Relaxed structures from a DFT study of the Frank partial of interstitial type in SiC (F-43m)

They can include metastable forms and reference structures, such as a clean host or a free molecule. Learned potentials proposed many of the starting structures, and made any amorphous part.

A clean dipole's atoms and cell (156 C and 156 Si atoms), relaxed in r2SCAN:
312
Lattice="16.072 -16.2991 0.0226 16.219 16.2991 -0.0138 0 0 6.1609" pbc="T T T"
Si 20.314 -9.977 0.028
C 14.937 -7.854 0.024
Si 11.326 -7.349 0.016
Si 16.739 -7.264 0.039
C 11.339 -5.437 0.044
C 18.716 4.75 0.046
Si 20.511 5.461 0.023
C 15.096 7.265 0.025
C 20.52 7.382 -0.003
Si 16.903 7.874 0.009
Si 11.496 8.06 0.041
C 11.516 9.941 0.016
C 20.333 -8.097 0.055
Si 22.159 -7.671 0.081
C 22.166 -5.758 0.091
C 16.757 -5.378 0.066
Si 23.984 -5.326 0.107
Si 18.576 -4.832 0.081
Si 13.129 -4.739 0.061
C 24.013 -3.395 0.138
C 18.608 -2.922 0.106
C 13.147 -2.832 0.097
Si 20.43 -2.376 0.125
Si 9.488 -2.28 0.105
Si 14.967 -2.205 0.101
C 15.008 -0.302 0.127
Si 16.825 0.303 0.126
C 16.874 2.207 0.093
C 11.375 2.32 0.111
C 22.379 2.275 0.08
Si 18.701 2.84 0.085
Si 13.21 2.899 0.097
Si 7.793 3.313 0.071
C 13.248 4.805 0.069
C 7.841 5.248 0.077
Si 15.073 5.377 0.054
Si 9.654 5.696 0.078
C 9.671 7.611 0.067
C 20.427 -0.414 0.189
Si 11.37 0.375 0.189
C 9.559 -0.26 0.305
Si 22.223 0.166 0.276
Si 25.344 1.339 1.234
C 4.794 0.917 1.337
C 28.705 -1.522 1.447
Si 4.834 -0.876 1.368
Si 27.018 -0.852 1.417
C 27.109 0.959 1.373
Si 3.116 1.552 1.409
Si 30.36 1.587 1.431
C 17.73 14.741 1.413
Si 16.01 15.372 1.426
C 15.841 -15.359 1.454
C 19.307 -12.909 1.5
C 14.071 -12.841 1.486
Si 15.824 -12.218 1.498
C 10.491 -10.544 1.517
C 15.825 -10.351 1.531
Si 12.251 -9.797 1.527
Si 17.616 -9.779 1.546
Si 8.666 -7.641 1.532
C 8.691 -5.736 1.535
C 5.13 -3.798 1.488
C 26.749 -3.814 1.538
Si 28.582 -3.365 1.509
Si 6.861 -2.885 1.547
C 25.043 3.097 1.489
Si 5.078 3.765 1.489
Si 26.775 3.915 1.473
Si 23.134 5.843 1.521
C 23.162 7.741 1.518
Si 19.604 7.959 1.535
C 14.215 9.78 1.532
C 19.607 9.847 1.51
Si 16.012 10.367 1.515
Si 21.365 10.645 1.502
C 16.01 12.237 1.48
Si 17.772 12.876 1.466
C 21.192 -10.667 1.566
C 23.042 -8.395 1.625
C 12.243 -7.918 1.553
C 17.63 -7.909 1.576
Si 19.448 -7.41 1.596
Si 14.031 -7.244 1.568
C 24.87 -6.054 1.636
C 19.464 -5.516 1.619
C 14.042 -5.354 1.598
Si 21.283 -5.036 1.633
Si 10.419 -4.85 1.585
Si 15.852 -4.739 1.61
C 10.424 -2.895 1.631
C 15.879 -2.844 1.638
Si 17.702 -2.256 1.649
Si 12.231 -2.2 1.642
C 6.602 -1.103 1.617
C 14.126 2.247 1.638
C 19.621 2.196 1.634
Si 15.957 2.846 1.628
Si 21.437 2.898 1.612
Si 10.467 3.005 1.642
C 15.984 4.743 1.598
C 10.517 4.949 1.621
C 21.432 4.864 1.566
Si 17.8 5.37 1.582
Si 12.348 5.47 1.606
Si 6.96 5.994 1.601
C 17.813 7.265 1.552
C 12.376 7.37 1.583
Si 14.197 7.904 1.563
Si 8.789 8.335 1.608
Si 10.639 10.624 1.556
C 21.307 -3.11 1.654
Si 23.124 -2.646 1.711
C 12.289 -0.275 1.702
C 17.731 -0.346 1.674
Si 14.099 0.34 1.669
Si 19.539 0.27 1.704
C 8.611 2.469 1.653
C 23.035 -0.7 1.889
Si 8.641 0.439 1.924
Si 24.657 -0.173 2.659
C 6.926 -0.198 2.765
C 4.027 -1.502 2.916
C 2.279 0.935 2.947
Si 5.669 1.264 2.905
Si 27.865 1.582 2.93
Si 16.657 -14.721 2.991
C 16.678 -12.85 3.033
Si 18.454 -12.275 3.042
Si 13.205 -12.226 3.031
Si 4.175 -3.318 3.008
C 26.083 -1.316 2.954
Si 2.311 -0.915 2.964
Si 29.547 -0.908 2.986
C 29.565 0.949 2.964
C 5.944 3.088 3.031
Si 24.056 3.445 3.045
C 27.687 3.406 3.004
Si 25.78 6.25 3.047
C 22.285 10.144 3.046
Si 18.686 10.41 3.045
C 13.364 12.287 3.03
C 18.655 12.27 3.014
Si 15.147 12.872 3.016
C 15.185 14.742 2.973
C 13.165 -10.368 3.063
C 18.49 -10.422 3.082
Si 20.315 -9.977 3.107
Si 14.939 -9.729 3.076
C 9.571 -8.163 3.075
C 20.333 -8.097 3.135
C 14.938 -7.855 3.105
Si 11.324 -7.347 3.095
Si 16.739 -7.264 3.12
C 11.335 -5.434 3.123
C 16.757 -5.379 3.147
Si 7.796 -5.234 3.083
Si 13.127 -4.738 3.141
C 7.82 -3.343 3.079
Si 25.873 -3.133 3.079
C 13.249 4.805 3.149
C 18.716 4.75 3.127
C 24.039 5.339 3.054
Si 15.073 5.377 3.134
Si 20.511 5.461 3.104
C 15.096 7.265 3.106
C 20.521 7.381 3.078
C 9.671 7.611 3.146
Si 16.902 7.873 3.089
Si 11.496 8.06 3.122
Si 22.26 8.258 3.061
C 16.906 9.752 3.059
C 11.517 9.941 3.096
Si 13.336 10.427 3.069
Si 22.159 -7.671 3.162
C 22.166 -5.758 3.172
Si 23.984 -5.326 3.187
Si 18.576 -4.832 3.162
C 24.013 -3.395 3.219
C 18.608 -2.922 3.186
C 13.144 -2.831 3.178
Si 20.43 -2.376 3.205
Si 9.51 -2.307 3.19
Si 14.965 -2.204 3.182
C 15.005 -0.301 3.208
Si 16.824 0.303 3.207
C 16.874 2.207 3.174
C 11.379 2.32 3.189
C 22.379 2.276 3.16
Si 18.701 2.84 3.166
Si 13.211 2.9 3.174
Si 7.79 3.314 3.157
C 7.84 5.248 3.156
Si 9.653 5.696 3.158
C 20.427 -0.414 3.269
Si 11.385 0.371 3.255
C 9.603 -0.268 3.373
Si 22.223 0.166 3.356
C 6.692 -0.931 4.301
Si 25.343 1.339 4.314
Si 4.816 -0.874 4.427
C 4.722 0.916 4.436
C 15.849 -15.357 4.534
C 28.705 -1.522 4.526
Si 27.018 -0.853 4.497
C 27.108 0.958 4.453
Si 3.075 1.559 4.497
Si 30.365 1.587 4.511
Si 17.772 12.876 4.549
C 17.73 14.743 4.503
Si 16.011 15.373 4.512
C 19.297 -12.905 4.581
C 14.072 -12.842 4.566
Si 15.826 -12.219 4.579
C 21.188 -10.665 4.647
C 10.491 -10.543 4.596
C 15.826 -10.352 4.612
Si 12.251 -9.796 4.607
Si 17.617 -9.78 4.626
C 12.243 -7.917 4.632
Si 8.668 -7.646 4.622
Si 14.03 -7.244 4.648
C 8.696 -5.747 4.63
C 5.141 -3.766 4.557
C 26.748 -3.814 4.618
Si 28.581 -3.365 4.589
Si 6.872 -2.813 4.566
C 25.042 3.098 4.569
Si 5.069 3.768 4.572
Si 26.775 3.915 4.553
C 21.433 4.863 4.647
Si 23.135 5.841 4.602
C 17.815 7.267 4.632
C 23.163 7.738 4.601
Si 14.2 7.908 4.643
Si 19.607 7.963 4.615
C 14.217 9.783 4.613
C 19.612 9.856 4.589
Si 16.013 10.368 4.596
Si 10.639 10.623 4.636
Si 21.373 10.662 4.577
C 16.011 12.238 4.562
C 23.041 -8.397 4.706
C 17.63 -7.909 4.657
Si 19.448 -7.411 4.677
C 24.869 -6.055 4.716
C 19.465 -5.516 4.7
C 14.042 -5.354 4.677
Si 21.283 -5.036 4.713
Si 10.419 -4.854 4.67
Si 15.852 -4.739 4.69
C 21.307 -3.11 4.735
C 10.425 -2.9 4.723
C 15.879 -2.844 4.717
Si 17.703 -2.256 4.729
Si 12.23 -2.2 4.727
C 14.123 2.247 4.719
C 19.622 2.196 4.714
C 8.673 2.535 4.726
Si 15.955 2.846 4.709
Si 21.437 2.898 4.693
Si 10.496 3.044 4.72
C 15.984 4.743 4.678
C 10.535 4.973 4.701
Si 17.801 5.371 4.663
Si 12.357 5.483 4.687
Si 6.957 5.991 4.682
C 12.382 7.378 4.663
Si 8.788 8.333 4.689
Si 23.123 -2.646 4.792
C 12.279 -0.275 4.788
C 17.732 -0.346 4.754
Si 14.094 0.34 4.754
Si 19.54 0.27 4.784
Si 8.759 0.549 4.944
C 23.035 -0.7 4.969
C 7.052 0.062 5.365
Si 24.657 -0.173 5.74
Si 5.707 1.263 5.934
C 4.077 -1.504 5.998
C 26.083 -1.316 6.035
Si 2.334 -0.918 6.045
C 2.278 0.931 6.043
C 29.565 0.949 6.042
Si 27.865 1.583 6.009
Si 16.656 -14.723 6.081
C 16.679 -12.851 6.117
Si 18.454 -12.275 6.126
Si 13.205 -12.226 6.111
C 13.164 -10.368 6.143
C 6.06 -6.148 6.138
Si 4.192 -3.323 6.093
C 7.771 -3.272 6.144
Si 29.544 -0.908 6.066
C 5.948 3.09 6.097
Si 24.056 3.444 6.126
C 27.687 3.406 6.084
C 24.04 5.338 6.135
Si 25.782 6.247 6.129
Si 22.26 8.261 6.139
C 16.908 9.753 6.14
Si 13.336 10.427 6.15
Si 18.69 10.412 6.126
C 13.363 12.286 6.111
C 18.663 12.273 6.094
Si 15.146 12.872 6.097
C 15.179 14.742 6.053
C 18.49 -10.422 6.164
Si 14.938 -9.728 6.156
C 9.576 -8.17 6.158
Si 7.777 -5.21 6.152
Si 25.873 -3.133 6.16

A clean dipole's atoms and cell (156 C and 156 Si atoms), relaxed in r2SCAN:
312
Lattice="16.0591 -16.297 -0.0093 16.1946 16.297 -0.1268 0 0 6.1609" pbc="T T T"
C 19.136 4.743 -0.065
Si 15.497 5.369 -0.053
Si 20.93 5.453 -0.089
C 15.525 7.258 -0.077
C 20.942 7.374 -0.112
Si 17.331 7.866 -0.095
Si 11.93 8.054 -0.057
C 11.955 9.935 -0.079
Si 20.744 -9.972 -0.046
C 20.761 -8.093 -0.034
C 15.371 -7.858 -0.034
Si 22.587 -7.67 -0.031
Si 17.171 -7.265 -0.033
C 22.593 -5.758 -0.022
C 11.774 -5.444 -0.01
C 17.187 -5.38 -0.02
Si 24.412 -5.327 -0.013
Si 8.221 -5.21 -0.009
Si 19.004 -4.832 -0.017
Si 13.561 -4.744 -0.013
C 24.441 -3.396 0.019
C 8.221 -3.259 -0.003
C 19.035 -2.923 -0.002
C 13.573 -2.837 -0.002
Si 20.856 -2.378 0.012
Si 9.949 -2.298 -0.006
Si 15.391 -2.209 -0.004
C 10.032 -0.301 0.034
C 15.418 -0.308 0.003
Si 17.241 0.297 0.008
Si 11.803 0.361 0.023
C 17.292 2.2 -0.022
C 11.797 2.307 -0.013
C 22.799 2.268 -0.037
Si 19.12 2.833 -0.028
Si 13.629 2.889 -0.018
Si 8.227 3.315 -0.032
C 13.673 4.796 -0.039
C 8.277 5.251 -0.022
Si 10.086 5.69 -0.025
C 10.107 7.607 -0.028
C 20.85 -0.417 0.074
Si 22.645 0.164 0.16
Si 25.771 1.333 1.112
C 27.537 0.953 1.246
C 29.14 -1.526 1.323
Si 27.451 -0.858 1.291
Si 27.193 3.908 1.345
Si 16.453 15.365 1.342
C 16.286 -15.363 1.445
Si 14.587 -14.715 1.431
C 27.178 -3.817 1.414
C 5.301 0.929 1.401
Si 3.597 1.546 1.441
C 25.463 3.09 1.367
Si 23.552 5.835 1.402
C 18.24 7.259 1.447
C 23.58 7.733 1.403
Si 20.031 7.954 1.429
C 14.649 9.771 1.435
C 20.042 9.848 1.41
Si 16.445 10.359 1.418
C 16.448 12.23 1.389
Si 12.952 12.927 1.394
Si 18.209 12.868 1.38
C 14.51 -12.845 1.463
Si 16.261 -12.219 1.469
C 21.62 -10.662 1.491
C 10.931 -10.549 1.499
C 16.259 -10.354 1.488
Si 12.689 -9.802 1.495
Si 18.047 -9.777 1.49
C 23.468 -8.393 1.509
C 12.68 -7.924 1.511
C 18.06 -7.908 1.504
Si 9.105 -7.645 1.519
Si 19.877 -7.407 1.508
Si 14.465 -7.249 1.51
C 25.297 -6.055 1.515
C 9.129 -5.738 1.527
Si 5.608 -5.646 1.53
C 19.893 -5.515 1.52
C 14.475 -5.36 1.523
Si 21.711 -5.035 1.522
Si 10.856 -4.856 1.531
Si 16.282 -4.742 1.523
C 5.611 -3.774 1.52
C 21.734 -3.111 1.541
C 10.85 -2.902 1.546
C 16.306 -2.847 1.534
Si 18.128 -2.259 1.54
Si 12.656 -2.207 1.543
C 1.977 -1.564 1.468
Si 5.441 -0.851 1.456
Si 8.988 0.244 1.535
Si 14.512 0.333 1.546
C 14.545 2.239 1.522
C 20.041 2.191 1.519
C 8.992 2.417 1.511
Si 16.376 2.838 1.515
Si 21.856 2.892 1.496
Si 10.868 2.967 1.519
C 3.686 3.386 1.475
Si 5.523 3.769 1.478
C 16.407 4.735 1.489
C 10.935 4.926 1.514
C 21.851 4.856 1.452
Si 18.223 5.363 1.473
Si 12.769 5.453 1.5
Si 7.401 5.993 1.515
C 12.804 7.357 1.483
Si 14.626 7.893 1.461
Si 9.227 8.331 1.516
Si 11.078 10.618 1.462
Si 7.361 -2.832 1.582
Si 23.55 -2.647 1.594
C 18.151 -0.35 1.558
C 12.699 -0.283 1.561
Si 19.96 0.265 1.588
C 7.364 -0.952 1.781
C 23.46 -0.702 1.773
Si 25.085 -0.18 2.537
C 26.514 -1.322 2.828
C 29.991 0.943 2.839
Si 28.291 1.576 2.804
Si 29.981 -0.913 2.865
Si 24.475 3.437 2.923
C 28.105 3.399 2.876
C 24.457 5.332 2.933
Si 22.679 8.249 2.948
Si 19.118 10.403 2.947
C 13.805 12.28 2.938
C 19.095 12.265 2.924
Si 15.589 12.866 2.926
C 15.635 14.736 2.891
Si 17.106 -14.724 2.975
C 17.116 -12.853 3.003
Si 18.887 -12.273 3.004
Si 13.646 -12.23 3.008
C 13.602 -10.373 3.032
C 18.921 -10.421 3.024
Si 10 -10.054 3.044
Si 20.743 -9.97 3.03
Si 15.374 -9.732 3.032
C 20.76 -8.092 3.044
C 15.371 -7.858 3.047
Si 22.587 -7.669 3.05
Si 17.171 -7.265 3.048
Si 4.639 -3.322 3.037
Si 26.301 -3.138 2.956
C 4.535 -1.503 2.955
Si 2.803 -0.919 2.987
C 2.746 0.931 2.972
Si 6.107 1.268 3.014
C 22.798 2.269 3.044
C 6.373 3.091 3.034
C 19.137 4.743 3.016
C 13.671 4.794 3.041
Si 15.496 5.367 3.026
Si 20.931 5.453 2.992
C 15.523 7.256 3.003
C 20.942 7.373 2.969
Si 17.33 7.865 2.985
Si 11.929 8.052 3.023
C 17.339 9.745 2.96
C 11.954 9.934 3.001
Si 13.773 10.42 2.973
C 10.01 -8.167 3.058
Si 11.762 -7.354 3.054
C 6.511 -6.16 3.071
C 22.593 -5.757 3.059
C 11.772 -5.444 3.066
C 17.187 -5.38 3.061
Si 24.411 -5.327 3.068
Si 8.231 -5.242 3.083
Si 19.004 -4.832 3.064
Si 13.561 -4.745 3.065
C 8.248 -3.35 3.111
C 24.441 -3.396 3.1
C 19.034 -2.923 3.079
C 13.575 -2.839 3.077
Si 20.856 -2.378 3.092
Si 9.932 -2.316 3.106
Si 15.392 -2.21 3.076
C 7.109 -0.322 3.096
C 9.922 -0.288 3.131
C 15.426 -0.308 3.085
Si 17.244 0.297 3.09
Si 11.756 0.359 3.09
C 17.294 2.2 3.06
C 11.787 2.305 3.064
Si 19.12 2.833 3.053
Si 13.626 2.887 3.055
Si 8.223 3.29 3.053
C 8.274 5.237 3.054
Si 10.084 5.685 3.054
C 10.106 7.604 3.051
C 20.85 -0.418 3.154
Si 22.645 0.164 3.24
Si 25.768 1.333 4.192
C 27.533 0.952 4.327
C 29.136 -1.528 4.403
C 7.062 -0.985 4.435
Si 27.448 -0.858 4.371
C 25.461 3.09 4.447
Si 27.192 3.909 4.424
Si 16.473 15.367 4.427
C 16.307 -15.359 4.524
Si 14.599 -14.716 4.511
C 14.514 -12.846 4.543
Si 16.265 -12.222 4.55
C 27.177 -3.818 4.494
Si 5.225 -0.871 4.516
C 5.14 0.92 4.524
Si 3.509 1.568 4.533
C 21.851 4.856 4.533
Si 23.552 5.834 4.483
C 18.238 7.258 4.527
C 23.58 7.731 4.485
Si 14.632 7.901 4.542
Si 20.029 7.953 4.508
C 14.655 9.778 4.515
C 20.036 9.845 4.489
Si 16.45 10.363 4.498
Si 11.078 10.617 4.543
C 16.456 12.234 4.471
Si 12.95 12.927 4.474
Si 18.22 12.872 4.462
C 21.611 -10.653 4.569
C 10.93 -10.547 4.578
C 16.261 -10.356 4.568
Si 12.688 -9.801 4.576
Si 18.05 -9.78 4.57
C 23.468 -8.396 4.588
C 12.679 -7.923 4.591
C 18.061 -7.91 4.585
Si 9.107 -7.651 4.608
Si 19.878 -7.409 4.588
Si 14.464 -7.248 4.59
C 25.296 -6.057 4.595
Si 5.595 -5.651 4.605
C 9.135 -5.75 4.622
C 19.893 -5.516 4.601
C 14.474 -5.359 4.603
Si 21.711 -5.035 4.603
Si 10.86 -4.865 4.613
Si 16.282 -4.742 4.603
C 5.58 -3.784 4.59
C 21.734 -3.111 4.621
Si 7.283 -2.851 4.609
C 10.868 -2.921 4.626
C 16.305 -2.847 4.615
Si 18.127 -2.259 4.621
Si 12.661 -2.21 4.619
C 2.014 -1.556 4.555
C 12.684 -0.287 4.626
C 18.152 -0.35 4.639
Si 14.505 0.331 4.618
C 14.538 2.237 4.601
C 20.041 2.19 4.6
C 9.113 2.548 4.603
Si 16.373 2.838 4.594
Si 21.856 2.891 4.577
Si 10.925 3.044 4.603
C 3.662 3.401 4.556
Si 5.502 3.785 4.558
C 16.405 4.734 4.569
C 10.969 4.972 4.595
Si 18.221 5.362 4.553
Si 12.786 5.477 4.581
Si 7.396 5.988 4.593
C 12.816 7.373 4.563
Si 9.226 8.328 4.597
Si 23.55 -2.647 4.674
Si 19.96 0.265 4.669
Si 9.169 0.566 4.707
C 23.46 -0.702 4.854
C 7.507 0.157 5.296
Si 25.084 -0.18 5.619
C 26.514 -1.321 5.909
Si 29.979 -0.913 5.94
C 29.991 0.943 5.915
Si 28.291 1.577 5.882
Si 26.301 -3.138 6.037
Si 6.157 1.299 5.977
Si 24.475 3.436 6.005
C 28.105 3.4 5.955
C 24.457 5.33 6.014
Si 22.679 8.253 6.027
C 17.342 9.747 6.042
Si 19.122 10.407 6.03
C 13.805 12.28 6.018
C 19.104 12.271 6.009
Si 15.588 12.866 6.005
C 15.631 14.736 5.963
Si 17.103 -14.725 6.078
C 17.116 -12.854 6.091
Si 18.887 -12.273 6.094
Si 13.645 -12.23 6.087
C 13.602 -10.373 6.111
C 18.921 -10.421 6.111
Si 10.001 -10.057 6.126
Si 15.374 -9.732 6.112
C 10.015 -8.175 6.141
Si 11.763 -7.355 6.137
C 6.508 -6.151 6.147
Si 4.655 -3.319 6.138
C 4.573 -1.495 6.111
Si 2.818 -0.918 6.109
C 2.739 0.929 6.087
C 6.379 3.116 6.076
Si 13.773 10.42 6.053

A clean dipole's atoms and cell (156 C and 156 Si atoms), relaxed in r2SCAN:
312
Lattice="16.059 -16.2968 -0.0997 16.1955 16.2968 -0.1822 0 0 6.1609" pbc="T T T"
C 18.913 4.744 -0.153
Si 20.707 5.454 -0.184
Si 17.106 7.866 -0.169
Si 18.663 -12.271 -0.119
C 18.697 -10.42 -0.123
Si 20.519 -9.969 -0.132
C 20.536 -8.091 -0.134
Si 22.362 -7.668 -0.15
Si 16.946 -7.264 -0.122
C 22.369 -5.756 -0.141
C 16.963 -5.379 -0.119
Si 24.187 -5.326 -0.139
Si 18.78 -4.831 -0.122
C 24.217 -3.395 -0.102
C 18.81 -2.922 -0.109
Si 20.631 -2.376 -0.099
Si 15.168 -2.209 -0.111
C 15.201 -0.307 -0.108
Si 17.02 0.298 -0.096
C 17.069 2.202 -0.115
C 11.563 2.305 -0.097
C 22.574 2.269 -0.14
Si 18.896 2.835 -0.124
Si 13.402 2.887 -0.104
Si 7.999 3.292 -0.07
C 13.447 4.795 -0.112
C 8.05 5.238 -0.068
Si 15.272 5.368 -0.13
Si 9.86 5.687 -0.083
C 15.3 7.257 -0.146
C 9.882 7.605 -0.077
Si 11.705 8.053 -0.113
C 11.73 9.935 -0.127
Si 4.415 -3.321 -0.03
C 4.312 -1.501 0.038
Si 2.579 -0.918 0.005
C 20.625 -0.416 -0.032
C 2.521 0.933 0.009
Si 5.882 1.269 -0.025
C 6.149 3.093 -0.043
Si 22.42 0.166 0.052
Si 25.547 1.335 0.999
C 27.312 0.954 1.134
C 28.917 -1.526 1.206
C 7.139 -0.951 1.206
Si 27.228 -0.858 1.174
Si 30.558 1.583 1.197
Si 26.97 3.909 1.229
C 26.954 -3.816 1.286
Si 28.788 -3.369 1.255
C 25.239 3.091 1.257
Si 23.328 5.836 1.296
C 23.356 7.734 1.299
Si 19.807 7.956 1.342
C 19.818 9.849 1.331
Si 21.579 10.652 1.304
C 16.225 12.231 1.344
Si 17.986 12.869 1.334
Si 16.23 15.366 1.331
C 16.061 -15.362 1.405
C 14.285 -12.844 1.404
Si 16.036 -12.218 1.411
C 21.396 -10.661 1.402
C 10.706 -10.548 1.434
C 16.035 -10.352 1.418
Si 12.465 -9.801 1.426
Si 17.823 -9.776 1.415
C 23.244 -8.392 1.383
C 12.456 -7.923 1.431
C 17.836 -7.907 1.416
Si 19.653 -7.406 1.409
Si 14.241 -7.247 1.425
C 25.072 -6.054 1.385
C 19.668 -5.513 1.415
C 14.25 -5.358 1.426
Si 21.487 -5.034 1.406
Si 10.631 -4.855 1.436
Si 16.058 -4.741 1.423
C 21.51 -3.109 1.427
C 10.625 -2.901 1.427
Si 7.137 -2.831 1.408
C 16.082 -2.846 1.429
Si 17.903 -2.257 1.434
Si 12.432 -2.206 1.424
C 12.474 -0.282 1.411
Si 8.764 0.245 1.443
Si 14.288 0.334 1.425
C 14.321 2.24 1.431
C 19.817 2.192 1.422
Si 16.152 2.84 1.424
Si 21.632 2.893 1.395
Si 10.644 2.968 1.45
C 16.183 4.736 1.408
C 21.628 4.857 1.354
Si 17.999 5.364 1.387
Si 12.545 5.454 1.431
C 18.017 7.26 1.369
C 12.58 7.358 1.423
Si 14.402 7.894 1.396
C 14.425 9.772 1.379
Si 16.221 10.36 1.358
Si 10.854 10.619 1.418
Si 8.881 -7.644 1.456
C 8.905 -5.737 1.455
C 5.386 -3.773 1.486
Si 23.325 -2.646 1.476
C 1.753 -1.562 1.526
Si 5.218 -0.85 1.537
C 17.927 -0.349 1.454
Si 19.735 0.267 1.484
Si 3.373 1.547 1.542
C 8.768 2.418 1.469
C 3.462 3.387 1.517
Si 5.298 3.77 1.516
C 10.711 4.927 1.451
Si 7.177 5.994 1.477
Si 9.003 8.332 1.471
C 5.076 0.93 1.586
C 23.235 -0.7 1.662
Si 24.862 -0.179 2.423
C 26.291 -1.321 2.71
C 29.767 0.944 2.731
Si 28.067 1.578 2.693
Si 26.077 -3.137 2.831
Si 29.755 -0.912 2.75
Si 24.251 3.438 2.815
C 27.881 3.401 2.761
C 24.234 5.331 2.825
Si 25.973 6.241 2.798
Si 22.455 8.254 2.845
Si 16.879 -14.724 2.94
C 16.891 -12.853 2.948
Si 13.421 -12.229 2.948
Si 20.519 -9.97 2.944
C 20.536 -8.092 2.944
Si 22.363 -7.669 2.93
C 22.369 -5.757 2.94
Si 24.187 -5.326 2.942
C 9.808 -0.3 2.942
Si 11.578 0.362 2.949
C 22.575 2.269 2.94
C 18.912 4.744 2.927
Si 15.273 5.37 2.948
Si 20.707 5.455 2.896
C 15.301 7.259 2.934
C 20.718 7.376 2.879
Si 17.107 7.868 2.911
C 17.118 9.748 2.896
Si 13.549 10.421 2.921
Si 18.898 10.408 2.875
C 13.581 12.281 2.896
C 18.88 12.272 2.868
Si 15.364 12.867 2.885
C 15.407 14.737 2.871
Si 18.662 -12.271 2.952
C 13.377 -10.371 2.963
C 18.697 -10.42 2.951
Si 15.149 -9.73 2.96
C 9.79 -8.174 2.987
C 15.147 -7.857 2.964
Si 11.539 -7.354 2.974
Si 16.946 -7.264 2.959
C 6.283 -6.149 3.026
C 11.55 -5.443 2.972
C 16.963 -5.379 2.962
Si 7.997 -5.208 2.996
Si 18.78 -4.831 2.959
Si 13.337 -4.743 2.967
C 24.217 -3.395 2.979
Si 4.431 -3.317 3.03
C 7.997 -3.257 2.991
C 18.81 -2.922 2.972
C 13.349 -2.836 2.966
Si 20.631 -2.376 2.982
Si 9.725 -2.297 2.982
Si 15.166 -2.208 2.969
C 4.349 -1.494 3.043
Si 2.594 -0.917 3.045
C 20.626 -0.416 3.048
C 15.194 -0.307 2.974
Si 17.017 0.298 2.986
C 17.068 2.202 2.967
C 11.573 2.308 2.98
Si 18.896 2.834 2.957
Si 13.405 2.891 2.97
Si 8.002 3.316 3.016
C 13.449 4.797 2.968
C 8.053 5.251 3.008
Si 9.863 5.691 2.996
C 9.884 7.608 3.001
Si 11.706 8.055 2.968
C 11.731 9.936 2.953
Si 22.421 0.165 3.132
C 2.515 0.93 3.055
C 6.155 3.117 3.076
Si 5.933 1.3 3.172
C 7.282 0.157 3.85
Si 25.545 1.335 4.08
C 27.309 0.953 4.215
Si 28.786 -3.369 4.336
C 28.912 -1.527 4.288
Si 27.225 -0.858 4.255
Si 30.57 1.582 4.278
C 25.238 3.091 4.338
Si 26.968 3.91 4.311
C 26.953 -3.817 4.367
Si 8.945 0.567 4.432
C 21.628 4.857 4.434
Si 23.328 5.835 4.375
C 18.015 7.259 4.449
C 23.357 7.732 4.377
Si 19.805 7.954 4.423
C 19.812 9.846 4.413
Si 16.226 10.364 4.438
Si 21.566 10.647 4.39
C 16.232 12.235 4.423
Si 17.996 12.873 4.414
Si 16.25 15.368 4.407
C 16.082 -15.358 4.487
C 14.29 -12.845 4.485
Si 16.041 -12.221 4.492
C 21.387 -10.652 4.486
C 10.705 -10.546 4.516
C 16.037 -10.354 4.498
Si 12.464 -9.8 4.507
Si 17.825 -9.779 4.496
C 23.244 -8.395 4.464
C 12.454 -7.922 4.513
C 17.837 -7.909 4.497
Si 8.883 -7.65 4.528
Si 19.653 -7.408 4.489
Si 14.24 -7.247 4.506
C 25.072 -6.056 4.465
C 8.911 -5.748 4.522
C 19.669 -5.515 4.495
C 14.249 -5.358 4.507
Si 21.487 -5.034 4.487
Si 10.636 -4.864 4.515
Si 16.058 -4.741 4.504
C 21.51 -3.109 4.508
C 10.644 -2.919 4.508
Si 7.059 -2.85 4.542
C 16.081 -2.846 4.509
Si 17.903 -2.257 4.515
Si 12.436 -2.209 4.508
C 12.46 -0.286 4.507
C 17.927 -0.349 4.534
Si 14.28 0.332 4.514
C 14.314 2.239 4.513
C 19.817 2.192 4.502
C 8.889 2.549 4.538
Si 16.149 2.839 4.505
Si 21.632 2.893 4.475
Si 10.7 3.045 4.528
C 16.181 4.735 4.488
C 10.745 4.973 4.531
Si 17.997 5.363 4.468
Si 12.562 5.478 4.511
C 12.592 7.374 4.503
Si 14.408 7.903 4.477
C 14.431 9.779 4.459
Si 10.854 10.618 4.498
C 5.355 -3.783 4.576
Si 23.325 -2.646 4.557
C 1.79 -1.554 4.6
Si 5.001 -0.87 4.638
Si 19.736 0.266 4.564
C 4.916 0.921 4.625
Si 3.284 1.57 4.612
C 3.438 3.402 4.597
Si 5.278 3.786 4.596
Si 7.172 5.989 4.56
Si 9.002 8.33 4.552
C 6.839 -0.983 4.714
C 23.234 -0.7 4.743
Si 24.86 -0.179 5.506
C 26.29 -1.32 5.792
Si 29.757 -0.912 5.826
C 29.768 0.944 5.807
Si 28.067 1.577 5.77
C 27.882 3.4 5.84
Si 26.077 -3.137 5.912
Si 24.25 3.438 5.896
C 24.233 5.333 5.906
Si 25.971 6.244 5.881
Si 22.456 8.25 5.924
C 15.412 14.737 5.944
Si 16.882 -14.723 6.042
C 16.891 -12.852 6.036
Si 13.421 -12.229 6.027
C 13.378 -10.372 6.043
Si 15.15 -9.73 6.04
C 15.147 -7.857 6.043
Si 13.337 -4.744 6.049
C 8.024 -3.349 6.038
C 13.351 -2.838 6.048
Si 9.708 -2.315 6.03
C 9.698 -0.288 6.007
Si 11.532 0.36 6.043
C 20.719 7.374 5.959
C 17.115 9.746 5.977
Si 13.549 10.421 6.001
Si 18.895 10.404 5.957
C 13.582 12.281 5.976
C 18.871 12.266 5.953
Si 15.366 12.867 5.963
C 9.786 -8.166 6.07
Si 11.538 -7.353 6.057
C 6.286 -6.159 6.102
C 11.548 -5.443 6.056
Si 8.007 -5.241 6.066
C 6.885 -0.32 6.052

The stacking fault alone (7 C and 7 Si atoms), relaxed in r2SCAN:
14
Lattice="2.6678 0 1.5402 0 17.6208 0 0 0 3.0805" pbc="T T T"
Si 1.556 6.608 1.54
C 1.556 8.496 1.54
Si 1.556 14.158 1.54
C 1.556 16.051 1.54
C 2.445 0.942 3.08
Si 0.667 1.574 3.08
C 0.667 3.468 3.08
Si 2.445 4.093 3.08
C 2.445 5.981 3.08
Si 0.667 9.123 3.08
C 0.667 11.012 3.08
Si 2.445 11.638 3.08
C 2.445 13.526 3.08
Si 2.445 16.676 3.08
